Relaxed structures from a DFT study of interstitial F in amorphous In-Ga-Zn oxide (In:Ga:Zn = 2:1:3)

They can include metastable forms and reference structures, such as a clean host or a free molecule. Learned potentials proposed many of the starting structures, and made any amorphous part.

A periodic cell (FGa12In24O90Zn36, charge -1), relaxed in r2SCAN:
163
Lattice="12.759 0 0 0 12.759 0 0 0 12.759" pbc="T T T"
Zn 4.641 3.469 0.148
O 9.958 3.621 0.141
O 3.278 2.08 0.205
O 7.236 4.622 0.187
Zn 9.261 0.254 0.421
O 5.676 0.513 0.483
Zn 10.543 5.498 0.502
O 3.372 4.904 0.567
Zn 1.275 11.608 0.599
Ga 12.053 9.251 0.685
Zn 11.588 2.655 0.762
Ga 8.31 3.287 0.822
In 1.278 4.94 1.032
O 10.854 10.638 0.969
Zn 6.525 11.519 0.976
O 0.959 9.786 1.107
O 6.053 7.083 1.238
Zn 2.262 8.462 1.347
O 5.335 9.961 1.283
Zn 1.824 1.879 1.514
O 12.042 4.615 1.509
O 11.424 7.755 1.482
Zn 6.333 5.259 1.789
Zn 9.478 7.95 1.769
O 9.234 6.044 1.873
O 1.127 0.16 1.958
O 5.37 3.439 2.004
O 1.589 6.758 2.156
O 9.061 12.489 2.275
In 5.795 1.354 2.411
O 8.079 2.48 2.475
Zn 5.676 8.444 2.519
Zn 4.265 10.787 2.614
Ga 10.065 11.01 2.604
O 11.464 2.013 2.719
O 1.694 3.564 2.674
O 3.511 8.567 2.946
O 5.845 11.969 2.91
O 3.678 1.388 2.993
Zn 9.669 1.374 3.048
Zn 12.507 7.338 2.973
O 9.198 9.435 2.982
Zn 12.609 0.5 3.344
In 3.697 3.557 3.254
Ga 2.921 6.85 3.42
In 11.788 4.041 3.509
Ga 8.88 5.692 3.586
O 7.136 5.025 3.663
O 2.862 11.173 3.748
O 4.171 5.591 3.818
O 11.268 11.656 3.919
O 0.209 8.975 3.962
Ga 2.853 0.222 4.149
O 12.295 5.944 4.212
O 6.454 8.204 4.261
O 6.336 1.469 4.457
O 9.714 4.272 4.506
Zn 5.995 6.327 4.487
In 7.865 3.002 4.604
In 2.12 9.448 4.747
O 1.272 0.934 4.807
O 9.237 6.979 4.821
In 8.471 8.92 4.905
Ga 11.963 10.125 4.946
O 9.409 1.434 5.034
In 6.144 12.086 4.955
O 2.302 7.216 5.115
O 8.031 11.128 5.193
O 12.361 3.288 5.303
O 3.622 3.263 5.39
O 4.058 0.103 5.625
In 1.56 3.036 5.731
In 9.823 12.154 5.67
O 10.386 9.898 5.852
O 0.579 10.912 5.869
Zn 10.944 2.238 6.037
Zn 3.59 5.625 5.962
In 0.492 6.415 5.965
Zn 9.94 5.706 6.109
In 5.193 1.954 6.228
O 5.522 10.304 6.233
O 6.753 3.371 6.327
O 5.354 6.347 6.354
Zn 0.664 0.052 6.517
Zn 5.736 8.343 6.533
O 11.475 0.356 6.624
O 2.775 9.552 6.711
O 1.941 5.026 6.786
O 7.753 8.636 6.93
O 12.727 8.275 6.971
O 6.379 0.003 7.052
O 11.528 5.831 7.119
In 3.828 11.272 7.087
Zn 6.684 5.055 7.183
In 7.402 10.81 7.282
O 0.959 2.125 7.479
O 8.571 5.514 7.587
In 0.963 9.958 7.785
O 9.331 11.628 7.779
O 10.674 2.776 7.885
Zn 10.382 9.917 7.882
O 2.035 12.187 7.987
O 4.478 1.797 8.215
Ga 11.723 7.292 8.197
Zn 8.274 7.377 8.373
Zn 9.342 3.974 8.538
O 5.363 8.176 8.574
In 10.961 0.109 8.662
O 10.158 8.142 8.739
O 11.929 10.861 8.71
Zn 5.546 0.206 8.812
In 2.409 1.443 8.756
Ga 12.302 2.806 8.788
Zn 1.957 4.993 8.832
O 5.766 4.945 8.922
O 4.386 11.131 9.164
Ga 4.928 6.58 9.327
O 7.242 10.321 9.263
O 0.276 4.322 9.36
Zn 4.707 3.326 9.491
O 0.111 7.01 9.54
O 12.602 1.133 9.588
O 3.127 6.333 9.643
Ga 5.545 9.724 9.607
O 1.694 9.639 9.736
O 2.785 3.365 9.787
O 9.548 0.679 10.066
O 8.513 3.493 10.159
O 7.966 6.937 10.342
O 6.514 0.15 10.362
In 2.317 11.479 10.37
In 8.268 11.794 10.357
F 11.131 3.158 10.523
O 2.869 0.695 10.629
Zn 12.324 5.435 10.711
O 9.85 10.297 10.723
Zn 11.82 10.661 10.691
In 7.078 4.817 10.83
In 9.957 7.935 10.911
In 1.108 8.062 10.977
Ga 9.616 2.272 11.212
O 5.583 3.198 11.217
O 5.412 6.329 11.173
Zn 2.157 2.599 11.441
O 5.659 9.269 11.357
Zn 12.511 0.889 11.543
O 10.752 6.14 11.488
O 0.427 11.797 11.528
Zn 6.45 1.498 11.649
O 12.007 8.896 11.609
In 3.358 6.195 11.769
O 1.152 6.012 11.921
In 6.803 7.69 12.125
O 2.885 8.214 12.254
Zn 3.905 0.355 12.415
O 10.797 1.129 12.424
O 8.174 1.788 12.442
O 3.126 11.337 12.408
Zn 4.178 9.719 12.456
O 8.024 11.592 12.535
O 0.608 2.464 12.597
Zn 9.309 10.206 12.617
O 8.748 8.358 12.699

A periodic cell (FGa12In24O90Zn36, charge -1), relaxed in HSE06:
163
Lattice="12.759 0 0 0 12.759 0 0 0 12.759" pbc="T T T"
O 3.277 2.07 0.181
Zn 4.625 3.468 0.159
O 9.968 3.618 0.154
O 7.242 4.604 0.193
Zn 9.256 0.251 0.426
O 5.667 0.519 0.498
O 3.363 4.915 0.524
Zn 10.549 5.489 0.51
Zn 1.266 11.602 0.59
Ga 12.048 9.253 0.69
Zn 11.596 2.65 0.752
Ga 8.325 3.282 0.827
In 1.293 4.968 1.039
O 10.842 10.626 0.978
Zn 6.514 11.527 0.985
O 0.953 9.782 1.107
O 6.075 7.084 1.223
Zn 2.259 8.461 1.34
O 5.322 9.973 1.284
Zn 1.823 1.883 1.488
O 12.066 4.617 1.514
O 11.426 7.769 1.501
Zn 6.35 5.257 1.786
Zn 9.479 7.95 1.766
O 1.119 0.167 1.937
O 9.245 6.045 1.888
O 5.347 3.433 2.021
O 1.599 6.766 2.166
O 9.078 12.492 2.278
In 5.746 1.345 2.422
O 8.101 2.5 2.485
Zn 5.69 8.442 2.499
O 1.724 3.571 2.632
Zn 4.264 10.778 2.642
Ga 10.059 11.006 2.611
O 11.469 2.023 2.715
O 3.513 8.574 2.941
O 5.831 11.97 2.933
O 3.665 1.383 3.008
Zn 12.514 7.343 2.985
O 9.187 9.436 2.986
Zn 9.676 1.379 3.057
Zn 12.628 0.519 3.338
In 3.688 3.554 3.277
Ga 2.923 6.871 3.429
In 11.786 4.045 3.505
Ga 8.878 5.691 3.592
O 7.135 5.034 3.662
O 4.146 5.593 3.843
O 2.856 11.176 3.772
O 11.257 11.651 3.926
O 0.209 8.981 3.979
Ga 2.861 0.222 4.177
O 12.318 5.934 4.214
O 6.463 8.202 4.249
O 6.332 1.468 4.446
O 9.714 4.274 4.506
Zn 5.989 6.329 4.494
In 7.863 2.997 4.592
O 1.278 0.924 4.821
O 9.229 6.979 4.824
In 2.102 9.466 4.756
In 8.47 8.917 4.902
Ga 11.954 10.133 4.948
O 9.405 1.433 5.037
In 6.16 12.092 4.964
O 2.293 7.239 5.118
O 8.037 11.13 5.191
O 12.376 3.263 5.273
O 3.599 3.212 5.386
O 4.075 0.092 5.639
In 9.822 12.158 5.668
In 1.555 3.037 5.756
O 10.383 9.886 5.844
O 0.562 10.907 5.886
Zn 10.942 2.243 6.04
Zn 3.57 5.702 5.969
In 0.487 6.426 5.964
Zn 9.936 5.706 6.114
In 5.197 1.95 6.216
O 5.532 10.313 6.242
O 6.741 3.372 6.295
O 5.358 6.354 6.362
Zn 0.653 0.05 6.526
Zn 5.759 8.349 6.549
O 11.46 0.358 6.631
O 2.763 9.568 6.705
O 1.936 5.038 6.773
O 7.769 8.647 6.932
O 6.41 0.009 7.039
O 12.742 8.269 6.99
O 11.534 5.853 7.111
In 3.832 11.262 7.087
Zn 6.68 5.037 7.187
In 7.413 10.815 7.273
O 0.974 2.13 7.499
O 8.568 5.508 7.589
In 0.961 9.956 7.786
O 9.339 11.619 7.752
O 10.684 2.816 7.872
Zn 10.386 9.905 7.867
O 2.046 12.193 7.98
O 4.507 1.795 8.204
Ga 11.739 7.288 8.21
Zn 8.297 7.367 8.374
Zn 9.337 3.97 8.559
O 5.37 8.173 8.585
In 10.941 0.088 8.656
In 2.453 1.439 8.726
O 11.923 10.854 8.707
Zn 5.579 0.197 8.799
Ga 12.296 2.799 8.796
Zn 1.955 4.976 8.829
O 10.174 8.131 8.755
O 5.781 4.945 8.933
O 4.397 11.131 9.143
Ga 4.944 6.576 9.335
O 7.235 10.353 9.251
O 0.279 4.305 9.384
Zn 4.719 3.325 9.496
O 0.131 7.012 9.546
O 12.548 1.12 9.572
O 3.147 6.312 9.638
Ga 5.551 9.73 9.597
O 1.681 9.651 9.734
O 2.796 3.347 9.762
O 9.527 0.66 10.053
O 8.496 3.487 10.172
O 6.51 0.152 10.374
O 7.969 6.931 10.354
In 2.285 11.489 10.364
In 8.252 11.79 10.378
F 11.101 3.155 10.511
O 2.847 0.689 10.601
Zn 12.343 5.448 10.724
O 9.834 10.288 10.724
Zn 11.809 10.646 10.683
In 7.071 4.807 10.848
In 9.947 7.923 10.919
In 1.099 8.078 10.982
Ga 9.607 2.251 11.207
O 5.582 3.199 11.227
O 5.415 6.329 11.176
O 5.665 9.264 11.344
Zn 2.151 2.582 11.419
Zn 12.494 0.882 11.527
O 10.762 6.152 11.498
O 0.414 11.791 11.52
O 12.007 8.894 11.618
Zn 6.457 1.502 11.659
In 3.354 6.214 11.752
O 1.157 6.04 11.935
In 6.805 7.692 12.112
O 2.881 8.223 12.243
Zn 3.906 0.348 12.394
O 10.78 1.126 12.408
O 8.178 1.789 12.449
Zn 4.186 9.728 12.441
O 3.12 11.337 12.376
O 8.02 11.586 12.544
O 0.6 2.439 12.569
Zn 9.306 10.199 12.614
O 8.743 8.353 12.693
